Relaxed point defects in La2ZnTe2O2 (P-4m2)

Each is one defect in a periodic cell, named by the atoms that it adds and removes. Nearby atoms may have rearranged, and its site needn't be the most stable one. Unless it was free, the lattice is the bulk crystal's, which may come from another functional.

La in place of one O atom (La17O15Te16Zn8, charge +1), loosely relaxed in r2SCAN:
56
Lattice="-8.3613 -8.3613 0 8.3613 -8.3613 0 0 -8.3613 9.4994" pbc="T T T"
O -4.172 -12.54 0.002
O 0.05 -12.495 0.016
O -2.075 -10.452 0.046
O 0.002 -8.362 0.028
O -2.074 -6.273 0.044
O -4.171 -4.184 0.001
O 0.049 -4.229 0.014
O 2.121 -14.591 0.075
O -2.058 -14.507 0.126
O -6.242 -10.495 0.076
O -4.164 -8.363 0.115
O -2.058 -2.214 0.12
La 6.728 -8.36 0.332
La -4.145 -10.473 1.23
La 4.134 -10.493 1.155
La 0.023 -10.422 1.196
La -4.145 -6.252 1.23
La 0.023 -6.303 1.195
La 4.133 -6.232 1.156
La 0.214 -14.354 1.449
La 0.212 -2.371 1.448
Te 1.975 -16.724 3.001
Te -2.047 -12.538 3.15
Te 6.314 -12.543 3.147
Te 2.13 -8.361 3.104
Te -6.22 -12.649 3.163
Te 2.143 -12.432 3.162
Te -2.111 -8.357 3.246
Te -2.073 -16.72 3.312
Zn 3.927 -16.719 4.626
Zn 4.266 -12.366 4.748
Zn 0.102 -8.363 4.744
Zn -4.231 -16.726 4.818
Zn 0.073 -16.725 4.846
Zn -4.095 -12.718 4.751
Zn -8.344 -12.579 4.796
Zn 0.021 -12.51 4.795
Te 4.019 -14.526 6.238
Te -4.344 -10.558 6.236
Te -0.003 -18.832 6.417
Te -0.002 -14.62 6.415
Te 0.032 -10.454 6.44
Te 0.029 -6.275 6.443
Te -4.201 -14.686 6.472
Te 4.161 -10.406 6.474
La 5.997 -16.728 7.098
La 2.107 -20.914 8.315
La 2.105 -16.724 8.29
La 2.106 -12.532 8.313
La -2.06 -20.884 8.361
La -6.253 -16.724 8.448
La -2.099 -16.724 8.36
La -2.06 -12.564 8.357
O 4.254 -16.723 9.284
O 2.114 -18.8 9.487
O 2.114 -14.647 9.487

La in place of one O atom (La17O15Te16Zn8, charge +3), loosely relaxed in r2SCAN:
56
Lattice="-8.3613 -8.3613 0 8.3613 -8.3613 0 0 -8.3613 9.4994" pbc="T T T"
O 2.095 -14.606 0.034
O 0.059 -12.479 0.019
O -6.269 -10.481 0.037
O -2.075 -10.444 0.007
O -4.184 -8.363 0.015
O -2.076 -6.281 0.006
O 0.058 -4.246 0.019
O -2.001 -14.57 0.111
O -2 -2.154 0.116
La 6.577 -8.362 0.749
La 4.083 -10.561 1.199
La -4.137 -10.448 1.181
La 0.007 -10.391 1.175
La -4.138 -6.28 1.183
La 0.005 -6.334 1.175
La 4.081 -6.164 1.198
La 0.209 -14.324 1.339
La 0.207 -2.404 1.344
Te 1.943 -16.721 3.032
Te 6.298 -12.566 3.116
Te -2.059 -12.514 3.121
Te 2.121 -8.363 3.082
Te -6.246 -12.626 3.174
Te 2.125 -12.443 3.174
Te -2.109 -8.364 3.174
Te -2.157 -16.732 3.645
Zn 4.029 -16.723 4.594
Zn -4.11 -12.669 4.722
Zn 4.255 -12.417 4.727
Zn 0.066 -8.361 4.698
Zn 8.346 -12.563 4.776
Zn -0.01 -12.522 4.775
Zn 0.111 -16.725 4.935
Zn 3.947 -8.361 4.939
Te 4.067 -14.582 6.241
Te -4.288 -10.507 6.234
Te 0.043 -18.872 6.437
Te 0.041 -14.581 6.434
Te 0.04 -10.432 6.393
Te 0.038 -6.291 6.396
Te -4.212 -14.614 6.478
Te 4.147 -10.471 6.477
La 6.091 -16.717 7.312
La -2.054 -20.89 8.342
La 2.119 -20.897 8.27
La -2.079 -16.724 8.287
La 2.127 -16.725 8.287
La -2.054 -12.556 8.343
La 2.118 -12.549 8.271
La -6.242 -16.725 8.356
O 4.394 -16.723 9.309
O 2.14 -18.787 9.489
O 0.02 -16.724 9.467
O 2.139 -14.661 9.488
O -4.169 -12.538 9.497
O 4.192 -12.549 9.495

La in place of one O atom (La17O15Te16Zn8, charge -1), loosely relaxed in r2SCAN:
56
Lattice="-8.3613 -8.3613 0 8.3613 -8.3613 0 0 -8.3613 9.4994" pbc="T T T"
O 4.142 -8.36 0.035
O 4.142 -4.182 0.035
O -2.28 -14.633 0.301
O -0.23 -16.521 0.477
O -0.232 -12.742 0.477
La -4.102 -6.271 0.96
La 0.069 -10.538 1.137
La 4.187 -10.507 1.089
La -4.175 -10.397 1.09
La -0.024 -6.27 1.117
La 0.07 -2.003 1.137
La 3.994 -6.271 1.262
La -0.631 -14.63 2.013
Te 2.091 -16.645 3.036
Te 2.089 -12.61 3.033
Te 6.225 -12.581 2.999
Te -2.136 -8.311 2.999
Te -6.331 -12.47 3.089
Te 2.032 -8.426 3.088
Te -2.254 -17.015 3.301
Te -2.255 -12.259 3.298
Zn 0.036 -16.858 4.744
Zn 4.167 -16.606 4.666
Zn 4.164 -12.666 4.663
Zn 8.245 -12.532 4.682
Zn 0.035 -12.407 4.742
Zn -0.118 -8.371 4.681
Zn -4.369 -12.409 4.84
Zn 3.993 -8.5 4.838
Te -4.012 -14.636 6.226
Te 0.073 -14.634 6.235
Te -0.098 -6.273 6.228
Te 0.059 -18.875 6.415
Te 4.213 -14.635 6.407
Te 4.286 -10.644 6.37
Te 0.061 -10.392 6.415
Te -4.072 -10.267 6.374
La 2.467 -20.863 7.868
La -5.897 -16.764 7.869
La -1.968 -16.782 8.232
La -1.966 -12.482 8.231
La 2.126 -16.755 8.289
La 2.127 -12.511 8.287
La -2.049 -20.996 8.472
La 6.313 -16.631 8.473
La 1.064 -22.993 9.047
O 2.125 -18.878 9.407
O -6.236 -18.749 9.406
O -3.993 -16.749 9.364
O -1.998 -14.632 9.355
O -3.991 -12.516 9.363
O -2.026 -18.865 9.467
O 0.044 -16.748 9.457
O 2.059 -14.632 9.471
O 0.046 -12.515 9.457
O -2.024 -10.4 9.467

La in place of one O atom (La17O15Te16Zn8, charge -3), loosely relaxed in r2SCAN:
56
Lattice="-8.3613 -8.3613 0 8.3613 -8.3613 0 0 -8.3613 9.4994" pbc="T T T"
O 4.166 -4.202 0.038
O 4.165 -8.337 0.051
O -2.266 -14.629 0.312
O -0.22 -16.487 0.504
O -0.215 -12.777 0.495
La -4.045 -6.277 0.961
La -0.008 -6.271 1.05
La 0.086 -10.54 1.109
La 4.206 -10.487 1.113
La -4.156 -10.422 1.111
La 0.085 -2.001 1.099
La 3.987 -6.268 1.259
La -0.666 -14.619 2.044
Te -6.443 -12.494 2.869
Te 1.944 -8.405 2.911
Te 2.068 -16.662 3.038
Te 2.058 -12.591 3.039
Te 6.208 -12.578 2.967
Te -2.143 -8.323 2.969
Te -2.386 -16.942 3.385
Te -2.422 -12.327 3.395
Zn -0.098 -8.37 4.642
Zn -0.097 -4.178 4.636
Zn -0.048 -16.858 4.734
Zn 4.161 -12.608 4.66
Zn -0.08 -12.398 4.716
Zn -4.191 -8.304 4.667
Zn -4.805 -12.5 5
Zn 3.672 -8.396 4.973
Te 0.145 -14.627 6.227
Te 0.095 -6.272 6.187
Te 0.125 -18.888 6.39
Te 4.288 -14.632 6.356
Te 4.371 -10.69 6.447
Te 0.117 -10.384 6.393
Te -3.833 -14.646 6.462
Te -3.979 -10.205 6.472
La 2.544 -20.848 7.864
La -5.822 -16.781 7.857
La -1.958 -16.809 8.212
La -1.964 -12.459 8.208
La 2.171 -16.764 8.274
La 2.166 -12.503 8.269
La -2.03 -21.008 8.463
La 6.328 -16.618 8.467
La 1.078 -23.004 9.051
O -1.987 -14.633 9.345
O 2.147 -18.878 9.404
O -6.214 -18.747 9.395
O -3.954 -16.783 9.43
O 0.054 -16.774 9.398
O 2.078 -14.633 9.395
O -3.957 -12.489 9.433
O 0.048 -12.493 9.386
O -2.005 -18.902 9.475
O -2.011 -10.367 9.476

La in place of one O atom (La17O15Te16Zn8, charge +2, atomic moments summing to 1.5 μB), loosely relaxed in r2SCAN:
56
Lattice="-8.3613 -8.3613 0 8.3613 -8.3613 0 0 -8.3613 9.4994" pbc="T T T"
O -2.068 -10.474 0.012
O 0.065 -8.363 0.004
O -2.068 -6.252 0.011
O 2.039 -14.667 0.094
O 4.197 -12.566 0.095
O -4.166 -12.52 0.094
O 0.02 -12.508 0.106
O 2.14 -10.474 0.101
O -6.324 -10.419 0.094
O 2.139 -6.253 0.1
O 0.019 -4.217 0.106
O -2.026 -14.605 0.189
O 6.335 -10.483 0.189
O 4.196 -8.363 0.185
La -4.176 -10.437 1.215
La 0.031 -10.422 1.231
La -4.174 -6.289 1.216
La 0.031 -6.304 1.23
La 4.182 -10.539 1.324
La 4.182 -6.186 1.323
La 0.018 -14.439 1.4
La 0.017 -2.287 1.401
Te -2.075 -8.364 2.629
Te 1.892 -16.722 2.939
Te 2.313 -8.358 3.037
Te -2.023 -16.722 3.112
Te -6.248 -12.558 3.241
Te 2.112 -12.523 3.241
Te 6.291 -12.641 3.256
Te -2.072 -12.442 3.256
Zn -4.043 -16.723 4.802
Zn -0.042 -16.725 4.824
Zn -4.159 -12.581 4.847
Zn 4.201 -12.503 4.845
Zn 0.023 -20.899 4.86
Zn 3.412 -16.721 4.908
Zn 0.021 -12.546 4.859
Zn 0.674 -8.363 4.877
La -2.127 -8.354 5.504
Te -4.148 -14.659 6.45
Te 0.042 -14.643 6.447
Te 4.211 -10.429 6.448
Te 0.04 -18.807 6.45
Te 4.13 -14.586 6.554
Te -4.226 -10.497 6.551
Te 0.06 -10.459 6.57
Te 0.065 -6.264 6.571
La -2.069 -20.878 8.404
La 2.106 -20.911 8.422
La -6.189 -16.724 8.381
La -2.048 -16.725 8.371
La 2.137 -16.725 8.448
La -2.069 -12.571 8.403
La 2.104 -12.537 8.422
La 6.239 -16.725 8.76
O -4.194 -16.724 9.485

La in place of one O atom (La17O15Te16Zn8, charge -2, atomic moments summing to 0.5 μB), loosely relaxed in r2SCAN:
56
Lattice="-8.3613 -8.3613 0 8.3613 -8.3613 0 0 -8.3613 9.4994" pbc="T T T"
O 4.15 -4.183 0.028
O 4.149 -8.349 0.056
O -2.279 -14.624 0.299
O -0.23 -16.499 0.494
O -0.233 -12.752 0.486
La -4.079 -6.276 0.964
La 0.078 -10.537 1.127
La 4.192 -10.505 1.096
La -4.17 -10.408 1.1
La -0.017 -6.264 1.092
La 0.073 -2.002 1.117
La 3.99 -6.261 1.26
La -0.643 -14.614 2.017
Te 2.085 -16.656 3.029
Te 2.057 -12.594 3.043
Te 6.208 -12.578 2.986
Te -6.391 -12.477 2.966
Te 2.01 -8.419 3.037
Te -2.128 -8.319 2.982
Te -2.295 -16.995 3.321
Te -2.354 -12.302 3.357
Zn 8.26 -12.538 4.647
Zn 0.009 -16.859 4.728
Zn 4.178 -16.637 4.663
Zn 4.153 -12.651 4.662
Zn -0.035 -12.402 4.744
Zn -0.108 -8.37 4.667
Zn -4.569 -12.44 4.928
Zn 3.918 -8.468 4.882
Te 0.102 -14.638 6.237
Te -0.042 -6.269 6.212
Te -3.913 -14.673 6.336
Te 0.093 -18.881 6.396
Te 4.235 -14.637 6.387
Te 4.318 -10.655 6.39
Te 0.086 -10.384 6.415
Te -4.013 -10.221 6.437
La 2.515 -20.863 7.84
La -5.866 -16.763 7.865
La -1.962 -16.792 8.23
La -1.969 -12.475 8.219
La 2.148 -16.761 8.288
La 2.139 -12.506 8.281
La -2.04 -20.997 8.464
La 6.317 -16.623 8.474
La 1.07 -22.994 9.039
O 2.134 -18.883 9.408
O -6.229 -18.742 9.399
O -3.975 -16.763 9.398
O 0.053 -16.758 9.443
O -1.994 -14.632 9.353
O 2.066 -14.631 9.441
O -3.976 -12.512 9.392
O 0.041 -12.506 9.421
O -2.016 -18.88 9.471
O -2.022 -10.389 9.472

La in place of one O atom (La17O15Te16Zn8, charge -4, atomic moments summing to 0.6 μB), loosely relaxed in r2SCAN:
56
Lattice="-8.3613 -8.3613 0 8.3613 -8.3613 0 0 -8.3613 9.4994" pbc="T T T"
O -4.192 -12.571 0.058
O 4.17 -8.332 0.06
O -2.272 -14.632 0.305
O -0.225 -16.485 0.537
O -0.226 -12.777 0.536
La -4.05 -6.273 0.943
La -0.003 -6.272 1.038
La 0.088 -10.535 1.093
La 4.215 -10.48 1.107
La -4.147 -10.424 1.107
La 0.088 -2.004 1.092
La 3.992 -6.27 1.273
La -0.664 -14.63 2.038
Te -6.467 -12.504 2.843
Te 1.902 -8.397 2.853
Te 2.075 -16.67 3.043
Te 2.069 -12.587 3.036
Te 6.205 -12.583 2.969
Te -2.154 -8.315 2.968
Te -2.429 -16.931 3.396
Te -2.437 -12.338 3.396
Zn -0.092 -8.358 4.64
Zn -0.091 -4.189 4.641
Zn -0.082 -16.867 4.709
Zn 4.16 -12.588 4.674
Zn -0.09 -12.398 4.706
Zn -4.191 -8.317 4.682
Zn -4.851 -12.467 5.013
Zn 3.545 -8.442 5.011
Te 0.155 -14.631 6.209
Te 0.053 -6.274 6.219
Te 0.149 -18.889 6.385
Te 4.279 -14.632 6.357
Te 0.15 -10.38 6.385
Te -3.801 -14.634 6.463
Te 4.424 -10.739 6.512
Te -3.939 -10.17 6.517
La 2.563 -20.85 7.842
La -5.8 -16.777 7.839
La -1.961 -16.803 8.191
La -1.961 -12.462 8.191
La 2.182 -16.76 8.276
La 2.181 -12.506 8.274
La -2.014 -21.023 8.466
La 6.348 -16.603 8.467
La 1.081 -22.994 9.046
O 2.153 -18.875 9.401
O -6.209 -18.751 9.399
O -3.948 -16.783 9.432
O 0.052 -16.768 9.366
O -1.978 -14.633 9.352
O 2.088 -14.633 9.387
O -3.948 -12.483 9.432
O 0.052 -12.497 9.364
O -2.001 -18.899 9.472
O -2.001 -10.366 9.474

La in place of one Te atom (La17O16Te15Zn8, charge +1), loosely relaxed in r2SCAN:
56
Lattice="-8.3613 -8.3613 0 8.3613 -8.3613 0 0 -8.3613 9.4994" pbc="T T T"
O -0.007 -16.711 0.048
O -2.102 -14.632 0.023
O -0.007 -12.554 0.048
O -2.106 -10.478 0.033
O 2.078 -10.454 0.017
O 6.255 -10.426 0.035
O 2.077 -2.088 0.015
La 0.031 -14.632 1.148
La -4.164 -6.271 1.133
La -0.044 -6.271 1.142
La 4.134 -6.269 1.146
La -4.217 -10.455 1.186
La 0.005 -10.463 1.206
La 4.144 -10.45 1.188
La 0.006 -2.08 1.205
Te -2.133 -16.838 3.081
Te 2.101 -16.722 3.053
Te -6.328 -12.554 3.092
Te 6.259 -12.553 3.09
Te 2.1 -12.544 3.055
Te -2.133 -12.435 3.084
Te 2.035 -8.35 3.091
Te -2.1 -8.349 3.089
Zn 4.176 -16.684 4.705
Zn 4.174 -12.58 4.707
Zn 8.32 -12.569 4.748
Zn -4.288 -12.385 4.685
Zn 4.074 -8.514 4.685
Zn -0.041 -8.328 4.748
La -1.505 -14.635 5.022
Zn 0.643 -16.591 5.333
Zn 0.635 -12.666 5.332
Te -4.255 -14.631 6.334
Te 4.08 -14.632 6.373
Te 4.16 -10.484 6.386
Te -4.201 -10.415 6.387
Te -0.011 -6.268 6.39
Te -0.019 -18.967 6.476
Te -0.015 -10.29 6.476
La -2.097 -20.929 8.337
La 2.059 -20.882 8.331
La 2.069 -16.751 8.335
La -6.303 -16.743 8.33
La 6.264 -16.698 8.337
La 2.067 -12.514 8.333
La -2.098 -16.839 8.361
La -2.098 -12.425 8.361
O -2.064 -14.632 9.357
O -4.168 -16.741 9.474
O -0.022 -16.74 9.488
O 4.148 -16.714 9.485
O -6.253 -14.632 9.47
O 2.026 -14.632 9.451
O -4.167 -12.524 9.475
O -0.022 -12.525 9.488
O 4.147 -12.55 9.48

La in place of one Te atom (La17O16Te15Zn8, charge +3), loosely relaxed in r2SCAN:
56
Lattice="-8.3613 -8.3613 0 8.3613 -8.3613 0 0 -8.3613 9.4994" pbc="T T T"
O -0.066 -8.419 0.003
O 4.108 -8.412 0.023
O 1.993 -6.341 0.013
O 4.099 -4.215 0.007
O 2.036 -2.095 0.026
O 4.121 -12.563 0.078
O 2.043 -10.502 0.052
O 6.208 -10.446 0.081
O -0.059 -4.226 0.068
La -0.063 -14.71 1.018
La -0.094 -10.528 1.143
La -4.232 -10.474 1.19
La 4.115 -10.463 1.232
La -4.226 -6.351 1.179
La -0.075 -6.336 1.218
La 4.129 -6.318 1.169
La -0.038 -2.076 1.251
Te -2.197 -12.515 2.909
Te -6.301 -12.617 3.112
Te 2.032 -12.625 3.071
Te 6.248 -12.588 3.081
Te -2.226 -8.422 3.138
Te -1.907 -16.632 3.225
Te 1.805 -16.596 3.286
Te 2.026 -8.4 3.294
Zn 3.998 -16.724 4.737
Zn -4.019 -16.596 4.702
Zn 4.263 -12.698 4.698
Zn -4.208 -12.447 4.688
Zn -0.029 -4.364 4.709
La -0.311 -13.941 4.812
Zn 1.937 -10.624 4.769
Zn -0.258 -8.441 4.802
Zn -0.034 -16.764 5.498
Te -3.757 -14.524 6.296
Te -0.186 -10.866 6.272
Te 4.139 -10.453 6.26
Te 3.86 -14.615 6.384
Te -4.241 -10.448 6.392
Te -0.048 -6.427 6.403
Te -0.084 -19.152 6.459
La -2.175 -20.969 8.321
La 2.069 -20.921 8.334
La -6.307 -16.779 8.314
La -2.118 -16.788 8.326
La 6.174 -16.792 8.311
La 2.013 -16.815 8.352
La 2.033 -12.558 8.46
La -2.177 -12.528 8.503
O -6.276 -14.697 9.446
O 6.181 -14.712 9.443
O -0.047 -8.441 9.419
O -0.053 -20.964 9.471
O -2.175 -18.862 9.47
O -4.225 -16.769 9.48
O -2.119 -14.696 9.495

La in place of one Te atom (La17O16Te15Zn8, charge +5), loosely relaxed in r2SCAN:
56
Lattice="-8.3613 -8.3613 0 8.3613 -8.3613 0 0 -8.3613 9.4994" pbc="T T T"
O -2.167 -10.476 0.042
O 6.195 -10.427 0.044
O -2.126 -6.271 0.01
O 6.172 -6.271 0.007
O -4.222 -12.537 0.123
O 4.144 -12.538 0.078
O 2.096 -10.48 0.052
O -6.267 -10.424 0.053
O -4.218 -8.365 0.078
O 4.139 -8.366 0.124
O 2.059 -6.271 0.055
La -0.022 -14.633 0.948
La -0.04 -10.459 1.073
La -0.039 -2.084 1.077
La -4.182 -6.271 1.199
La -0.048 -6.272 1.215
La 4.116 -6.271 1.24
La 4.144 -10.465 1.264
La -4.217 -10.438 1.264
Te -1.921 -16.787 3.175
Te 1.929 -16.582 3.219
Te 1.934 -12.688 3.218
Te -6.339 -12.469 3.233
Te -1.918 -12.469 3.174
Te 6.238 -12.522 3.187
Te -2.129 -8.379 3.186
Te 2.012 -8.442 3.235
Zn 0.181 -18.091 4.298
Zn 0.199 -11.16 4.29
Zn -4.152 -12.42 4.719
Zn 4.205 -8.479 4.717
Zn 4.149 -16.731 4.787
La -0.284 -14.629 4.776
Zn 8.282 -12.604 4.849
Zn 4.154 -12.532 4.786
Zn -0.093 -8.295 4.85
Te -3.512 -14.631 6.135
Te 3.775 -14.631 6.355
Te 4.133 -10.459 6.406
Te -4.23 -10.441 6.408
Te -0.029 -6.27 6.473
Te -0.059 -18.779 6.646
Te -0.062 -10.488 6.642
La -2.2 -20.909 8.329
La 2.111 -20.882 8.312
La -6.252 -16.745 8.312
La 6.161 -16.718 8.329
La -2.187 -16.772 8.422
La 2.116 -16.761 8.437
La -2.185 -12.492 8.424
La 2.116 -12.504 8.438
O -0.032 -20.889 9.399
O -6.233 -14.633 9.442
O -0.032 -8.377 9.4
O -0.034 -16.692 9.465
O -0.034 -12.573 9.47

La in place of one Te atom (La17O16Te15Zn8, charge -1), loosely relaxed in r2SCAN:
56
Lattice="-8.3613 -8.3613 0 8.3613 -8.3613 0 0 -8.3613 9.4994" pbc="T T T"
O -0.071 -8.42 0.05
O -2.144 -6.331 0.011
O 2.019 -2.119 0.028
O -2.193 -10.55 0.089
O -4.288 -8.453 0.139
La -0.047 -14.655 1.062
La 4.086 -10.491 1.092
La 4.082 -6.315 1.121
La -0.034 -10.546 1.177
La -4.287 -6.291 1.196
La -0.043 -6.285 1.193
La -0.056 -2.118 1.209
La -4.298 -10.568 1.27
Te -2.363 -16.882 2.881
Te -2.062 -12.722 2.878
Te 2.129 -12.452 2.946
Te 6.241 -12.576 3.061
Te -6.358 -12.521 3.065
Te -2.199 -8.409 3.099
Te 1.974 -8.361 3.054
Te 1.77 -16.48 3.355
Zn 4.153 -12.508 4.626
Zn -0.008 -20.692 4.726
Zn -4.317 -8.467 4.688
Zn 4.001 -8.507 4.706
Zn -0.088 -8.239 4.696
La -1.212 -15.19 5.091
Zn 0.389 -12.653 5.119
Zn -2.228 -12.27 5.441
Zn 1.49 -14.815 5.897
Te 4.169 -14.628 6.275
Te -4.199 -10.548 6.294
Te -0.061 -6.181 6.322
Te -0.213 -18.637 6.386
Te -4.119 -14.868 6.422
Te 4.072 -10.548 6.379
Te 0.006 -10.291 6.354
La 2.036 -20.932 8.218
La -2.153 -20.914 8.294
La -6.31 -16.783 8.328
La 1.982 -16.805 8.301
La 6.201 -16.779 8.287
La 2.012 -12.558 8.325
La -2.161 -12.571 8.409
La -2.211 -16.856 8.505
O -0.039 -20.942 9.402
O 2.008 -18.884 9.431
O 4.083 -16.749 9.403
O -6.307 -14.668 9.431
O 1.995 -14.669 9.433
O 6.194 -14.668 9.403
O -4.277 -12.601 9.431
O 6.223 -18.821 9.487
O 8.308 -16.758 9.486
O -0.06 -12.582 9.456
O 4.08 -12.567 9.463

La in place of one Te atom (La17O16Te15Zn8, charge -3), loosely relaxed in r2SCAN:
56
Lattice="-8.3613 -8.3613 0 8.3613 -8.3613 0 0 -8.3613 9.4994" pbc="T T T"
O 2.037 -14.632 0.021
O 4.105 -12.529 0.065
O -4.255 -8.376 0.064
La -0.076 -14.632 1.107
La -0.06 -10.459 1.134
La -0.061 -2.082 1.135
La -4.298 -10.465 1.187
La 4.065 -10.436 1.185
La -4.245 -6.273 1.195
La -0.058 -6.273 1.152
La 4.046 -6.271 1.151
Te -2.212 -16.773 2.76
Te -2.21 -12.479 2.759
Te -6.368 -12.555 2.955
Te 1.999 -8.347 2.958
Te 1.913 -16.715 3.11
Te 1.915 -12.551 3.108
Te 6.178 -12.546 3.1
Te -2.182 -8.353 3.1
Zn 0.035 -8.247 4.61
Zn 0.033 -4.286 4.612
Zn 4.03 -16.706 4.681
Zn 4.031 -12.565 4.681
La -1.714 -14.625 4.964
Zn -2.217 -17.506 5.377
Zn -2.18 -11.736 5.388
Zn 0.338 -16.607 5.57
Zn 0.373 -12.67 5.557
Te 4.018 -14.634 6.327
Te 4.066 -10.53 6.349
Te -4.29 -10.379 6.35
Te -0.089 -6.269 6.339
Te 0.022 -19.13 6.449
Te 0.025 -10.134 6.44
Te -4.3 -14.633 6.55
La -2.19 -20.904 8.316
La 2.063 -20.938 8.313
La -6.299 -16.689 8.314
La -2.193 -16.749 8.339
La 2.015 -16.748 8.307
La 6.172 -16.721 8.313
La -2.195 -12.518 8.343
La 2.013 -12.519 8.31
O -0.084 -16.732 9.423
O 1.967 -14.633 9.385
O 6.171 -14.633 9.422
O -0.086 -12.533 9.422
O -0.055 -20.926 9.454
O -2.184 -18.827 9.476
O 2.023 -18.829 9.461
O 6.177 -18.798 9.477
O 4.057 -16.713 9.458
O 8.305 -16.699 9.454
O -2.144 -14.633 9.494
O 4.056 -12.552 9.46
O 2.021 -10.435 9.461

La in place of one Te atom (La17O16Te15Zn8, charge +2, atomic moments summing to 0.4 μB), relaxed in r2SCAN:
56
Lattice="-8.3613 -8.3613 0 8.3613 -8.3613 0 0 -8.3613 9.4994" pbc="T T T"
O 4.137 -12.571 0.044
O 2.041 -10.503 0.043
O -0.068 -8.426 0.011
O 4.109 -8.408 0.005
O 1.996 -6.345 0.021
O 2.028 -2.097 0.015
O 6.222 -10.453 0.051
O -0.061 -4.212 0.102
La -0.074 -14.696 1.093
La -4.241 -10.48 1.177
La -0.096 -10.528 1.151
La 4.133 -10.469 1.194
La -4.221 -6.344 1.166
La -0.074 -6.333 1.212
La 4.129 -6.313 1.171
La -0.041 -2.073 1.249
Te -2.195 -12.514 2.954
Te -6.306 -12.608 3.112
Te 2.069 -12.603 3.075
Te 6.249 -12.585 3.08
Te -2.221 -8.395 3.119
Te -1.964 -16.656 3.206
Te 1.854 -16.627 3.25
Te 2.016 -8.383 3.26
Zn 4.017 -16.746 4.727
Zn -4.049 -16.613 4.701
Zn 4.274 -12.69 4.703
Zn -4.2 -12.465 4.689
Zn -0.03 -4.365 4.703
Zn 1.95 -10.6 4.759
Zn -0.276 -8.447 4.825
La -0.222 -13.954 4.914
Zn -0.036 -16.792 5.464
Te -3.908 -14.566 6.329
Te -0.168 -10.761 6.269
Te 4.137 -10.467 6.284
Te 3.879 -14.628 6.374
Te -4.233 -10.456 6.394
Te -0.055 -6.411 6.401
Te -0.08 -19.164 6.462
La -2.173 -20.974 8.331
La 2.065 -20.936 8.338
La -6.319 -16.765 8.321
La -2.109 -16.776 8.313
La 2.001 -16.806 8.342
La 6.189 -16.783 8.314
La -2.13 -12.554 8.447
La 1.996 -12.574 8.431
O -0.051 -8.422 9.444
O -0.057 -20.965 9.496
O -2.173 -18.86 9.467
O -4.226 -16.767 9.473
O -6.29 -14.691 9.471
O -2.115 -14.698 9.496
O 6.181 -14.707 9.455
O 4.087 -12.581 9.492

La in place of one Te atom (La17O16Te15Zn8, charge +4, atomic moments summing to 0.4 μB), relaxed in r2SCAN:
56
Lattice="-8.3613 -8.3613 0 8.3613 -8.3613 0 0 -8.3613 9.4994" pbc="T T T"
O -4.231 -8.403 0
O -2.116 -6.327 0.001
O 1.996 -6.333 0.013
O 4.096 -4.208 0.02
O 2.037 -2.088 0.033
O 4.121 -12.558 0.088
O 2.05 -10.504 0.065
O 6.207 -10.438 0.098
O 4.106 -8.411 0.057
O -0.054 -4.222 0.063
La -0.061 -14.688 0.998
La -0.089 -10.525 1.146
La -4.24 -10.474 1.21
La -4.214 -6.332 1.184
La -0.07 -6.328 1.227
La 4.112 -6.299 1.178
La -0.036 -2.081 1.237
La 4.114 -10.469 1.255
Te -2.179 -12.51 2.927
Te -6.312 -12.597 3.149
Te 2.006 -12.639 3.092
Te 6.257 -12.569 3.114
Te -2.212 -8.409 3.132
Te -1.975 -16.627 3.193
Te 1.902 -16.614 3.231
Te 2.025 -8.394 3.303
Zn -4.066 -16.613 4.742
Zn 4.247 -12.718 4.693
Zn -4.2 -12.445 4.69
Zn 4.066 -16.742 4.766
La -0.35 -13.957 4.847
Zn 1.929 -10.634 4.78
Zn -0.262 -8.411 4.809
Zn -0.031 -4.328 4.753
Zn -0.021 -17.073 4.964
Te -3.723 -14.534 6.299
Te -0.185 -10.855 6.288
Te 4.132 -10.469 6.273
Te 3.82 -14.63 6.383
Te -4.234 -10.457 6.403
Te -0.047 -6.401 6.422
Te -0.085 -19.046 6.507
La -2.194 -20.965 8.321
La 2.088 -20.921 8.332
La -6.305 -16.774 8.316
La 6.17 -16.786 8.325
La -2.144 -16.801 8.366
La 2.041 -16.825 8.379
La -2.178 -12.511 8.513
La 2.037 -12.542 8.456
O -0.054 -20.946 9.44
O -0.049 -8.43 9.426
O -2.181 -18.863 9.485
O -0.062 -16.771 9.493
O -6.272 -14.688 9.451
O 6.171 -14.7 9.454

La in place of one Te atom (La17O16Te15Zn8, charge -2, atomic moments summing to 0.4 μB), loosely relaxed in r2SCAN:
56
Lattice="-8.3613 -8.3613 0 8.3613 -8.3613 0 0 -8.3613 9.4994" pbc="T T T"
O 2.015 -2.114 0.016
O -2.189 -10.539 0.063
O -4.301 -8.431 0.128
O -0.069 -8.416 0.08
O -2.16 -6.315 0.076
La -0.064 -14.654 1.095
La 4.083 -10.504 1.081
La 4.089 -6.312 1.118
La -4.291 -10.549 1.243
La -0.051 -10.542 1.172
La -4.299 -6.287 1.2
La -0.045 -6.279 1.196
La -0.063 -2.117 1.196
Te -2.108 -12.699 2.833
Te 5.978 -8.542 2.877
Te -6.361 -12.517 3.049
Te 2.093 -12.458 2.974
Te 6.236 -12.57 3.064
Te -2.199 -8.41 3.099
Te 1.971 -8.364 3.051
Te 1.81 -16.519 3.277
Zn 4.14 -12.5 4.628
Zn -0.003 -20.688 4.717
Zn -4.33 -8.484 4.685
Zn 4.012 -8.493 4.706
Zn -0.088 -8.235 4.691
La -1.075 -15.292 5.122
Zn 0.348 -12.657 5.278
Zn -2.278 -12.379 5.395
Zn 1.566 -14.811 5.936
Te 4.233 -14.627 6.265
Te -4.192 -10.556 6.295
Te -0.057 -6.17 6.314
Te -0.201 -18.641 6.374
Te -4.127 -14.851 6.398
Te 4.069 -10.541 6.379
Te 0.005 -10.245 6.383
La 2.031 -20.934 8.219
La -2.15 -20.902 8.293
La -6.309 -16.762 8.334
La 1.964 -16.795 8.308
La 6.199 -16.783 8.293
La 2.009 -12.557 8.325
La -2.148 -12.608 8.379
La -2.193 -16.794 8.48
O -0.044 -20.942 9.4
O 1.999 -18.887 9.429
O 4.079 -16.753 9.404
O -6.323 -14.653 9.435
O 2.003 -14.662 9.443
O 6.189 -14.667 9.399
O -4.277 -12.602 9.419
O 4.082 -12.564 9.449
O 6.217 -18.836 9.473
O 8.296 -16.75 9.491
O -0.06 -12.573 9.461
